Relaxed crystal structures

CH3NH3SnCl3 (Pm), relaxed in r2SCAN+rVV10:
{"group": "Pm", "cell": {"a": 5.715, "b": 5.508, "c": 5.719, "beta": 98.55}, "sites": [["N", "1a", 0, 0, 0], ["H", "1a", -0.0393, 0, 0.8196], ["H", "1a", 0.8397, 0, 0.307], ["H", "2c", 0.102, 0.1516, 0.0478], ["H", "2c", 0.6816, 0.1624, 1.0639], ["Sn", "1b", 0.3636, 0.5, 0.6014], ["C", "1a", 0.7841, 0, 0.117], ["Cl", "1a", 0.3376, 0, 0.5643], ["Cl", "1b", 0.3053, 0.5, 0.1433], ["Cl", "1b", 0.9145, 0.5, 0.5911]]}

CH3NH3SnI3 (Pm), relaxed in r2SCAN+rVV10:
{"group": "Pm", "cell": {"a": 6.201, "b": 6.171, "c": 6.272, "beta": 94.94}, "sites": [["N", "1a", 0, 0, 0], ["H", "1a", -0.0926, 0, 0.8564], ["H", "1a", 0.966, 0, 0.3309], ["H", "2c", 0.0981, 0.1347, 0.0036], ["H", "2c", 0.7607, 0.1448, 0.172], ["Sn", "1b", 0.4156, 0.5, 0.6138], ["C", "1a", 0.8611, 0, 0.1827], ["I", "1a", 0.4397, 0, 0.6435], ["I", "1b", 0.3568, 0.5, 0.1347], ["I", "1b", 0.9013, 0.5, 0.6343]]}

CH3NH3SnBr3 (Pm), relaxed in r2SCAN+rVV10:
{"group": "Pm", "cell": {"a": 5.847, "b": 5.794, "c": 5.937, "beta": 97.49}, "sites": [["N", "1a", 0, 0, 0], ["H", "1a", -0.1025, 0, 0.846], ["H", "1a", 0.9716, 0, 0.3492], ["H", "2c", 0.1039, 0.1438, 0.007], ["H", "2c", 0.7495, 0.1542, 0.1764], ["Sn", "1b", 0.418, 0.5, 0.621], ["C", "1a", 0.8565, 0, 0.1898], ["Br", "1a", 0.4401, 0, 0.6467], ["Br", "1b", 0.3431, 0.5, 0.1519], ["Br", "1b", 0.892, 0.5, 0.6385]]}

HC(NH2)2SnI3 (Amm2), relaxed in r2SCAN+rVV10:
{"group": "Amm2", "cell": {"a": 6.211, "b": 9.551, "c": 8.566}, "sites": [["Sn", "2a", 0, 0, 0.03], ["I", "2b", 0.5, 0, 0.0806], ["I", "4d", 0, 0.2777, 0.294], ["C", "2b", 0.5, 0, 0.5807], ["H", "2b", 0.5, 0, 0.7074], ["N", "4e", 0.5, 0.1205, 0.5088], ["H", "4e", 0.5, 0.2113, 0.5695], ["H", "4e", 0.5, 0.1266, 0.3907]]}

Rb3SnSbH2 (R3m), relaxed in r2SCAN+rVV10:
{"group": "R3m", "cell": {"a": 4.357, "c": 40.554}, "sites": [["Sb", "3a", 0, 0, 0], ["Sn", "3a", 0, 0, 0.7017], ["Rb", "3a", 0, 0, 0.4366], ["H", "3a", 0, 0, 0.1439], ["Rb", "3a", 0, 0, 0.8523], ["H", "3a", 0, 0, 0.5594], ["Rb", "3a", 0, 0, 0.2679]]}

Rb3SnBiH2 (R3m), relaxed in r2SCAN+rVV10:
{"group": "R3m", "cell": {"a": 4.433, "c": 40.336}, "sites": [["Bi", "3a", 0, 0, 0], ["Sn", "3a", 0, 0, 0.7035], ["Rb", "3a", 0, 0, 0.437], ["H", "3a", 0, 0, 0.1449], ["Rb", "3a", 0, 0, 0.8518], ["H", "3a", 0, 0, 0.5594], ["Rb", "3a", 0, 0, 0.2666]]}

K5Sn2Bi2H3 (P3m1), relaxed in rev-vdW-DF2:
{"group": "P3m1", "cell": {"a": 4.382, "c": 22.503}, "sites": [["Bi", "1a", 0, 0, 0], ["Sn", "1b", "1/3", "2/3", 0.0684], ["K", "1c", "2/3", "1/3", 0.1824], ["Bi", "1a", 0, 0, 0.2964], ["Sn", "1b", "1/3", "2/3", 0.3648], ["K", "1c", "2/3", "1/3", 0.4791], ["H", "1a", 0, 0, 0.5479], ["K", "1b", "1/3", "2/3", 0.615], ["H", "1c", "2/3", "1/3", 0.6829], ["K", "1a", 0, 0, 0.7497], ["H", "1b", "1/3", "2/3", 0.8178], ["K", "1c", "2/3", "1/3", 0.8857]]}

RbPbSnH (P3m1), relaxed in r2SCAN+rVV10:
{"group": "P3m1", "cell": {"a": 4.781, "c": 6.152}, "sites": [["Rb", "1a", 0, 0, 0], ["Pb", "1b", "1/3", "2/3", 0.417], ["Sn", "1c", "2/3", "1/3", 0.5945], ["H", "1c", "2/3", "1/3", 0.8896]]}

KPbSnH (P3m1), relaxed in r2SCAN+rVV10:
{"group": "P3m1", "cell": {"a": 4.735, "c": 5.865}, "sites": [["K", "1a", 0, 0, 0], ["Pb", "1b", "1/3", "2/3", 0.4123], ["Sn", "1c", "2/3", "1/3", 0.6031], ["H", "1c", "2/3", "1/3", 0.913]]}

NaPbSnH (P3m1), relaxed in r2SCAN:
{"group": "P3m1", "cell": {"a": 4.661, "c": 5.526}, "sites": [["Na", "1a", 0, 0, 0], ["Pb", "1b", "1/3", "2/3", 0.4151], ["Sn", "1c", "2/3", "1/3", 0.6301], ["H", "1c", "2/3", "1/3", 0.9579]]}

KSn2H (P3m1), relaxed in r2SCAN:
{"group": "P3m1", "cell": {"a": 4.62, "c": 6.206}, "sites": [["K", "1a", 0, 0, 0], ["Sn", "1b", "1/3", "2/3", 0.4169], ["Sn", "1c", "2/3", "1/3", 0.5884], ["H", "1c", "2/3", "1/3", 0.8811]]}

Rb2PbSnH2 (R3m), relaxed in r2SCAN:
{"group": "R3m", "cell": {"a": 4.712, "c": 28.891}, "sites": [["Rb", "3a", 0, 0, 0], ["Pb", "3a", 0, 0, 0.4278], ["Sn", "3a", 0, 0, 0.7999], ["H", "3a", 0, 0, 0.8628], ["Rb", "3a", 0, 0, 0.2237], ["H", "3a", 0, 0, 0.6168]]}

K3Pb3Sn2SiH3 (P31m), relaxed in r2SCAN+rVV10:
{"group": "P31m", "cell": {"a": 7.99, "c": 5.927}, "sites": [["K", "3c", 0.6611, 0, 0], ["Pb", "3c", 0.3045, 0, 0.4276], ["Si", "1a", 0, 0, 0.6347], ["H", "1a", 0, 0, 0.8949], ["Sn", "2b", "1/3", "2/3", 0.5977], ["H", "2b", "1/3", "2/3", 0.9055]]}

K3Pb2Sn4H3 (P31m), relaxed in r2SCAN+rVV10:
{"group": "P31m", "cell": {"a": 8.112, "c": 5.955}, "sites": [["K", "3c", 0.6741, 0, 0], ["Sn", "1a", 0, 0, 0.4316], ["Pb", "2b", "1/3", "2/3", 0.4044], ["Sn", "3c", 0.3324, 0, 0.5984], ["H", "3c", 0.3379, 0, 0.9034]]}
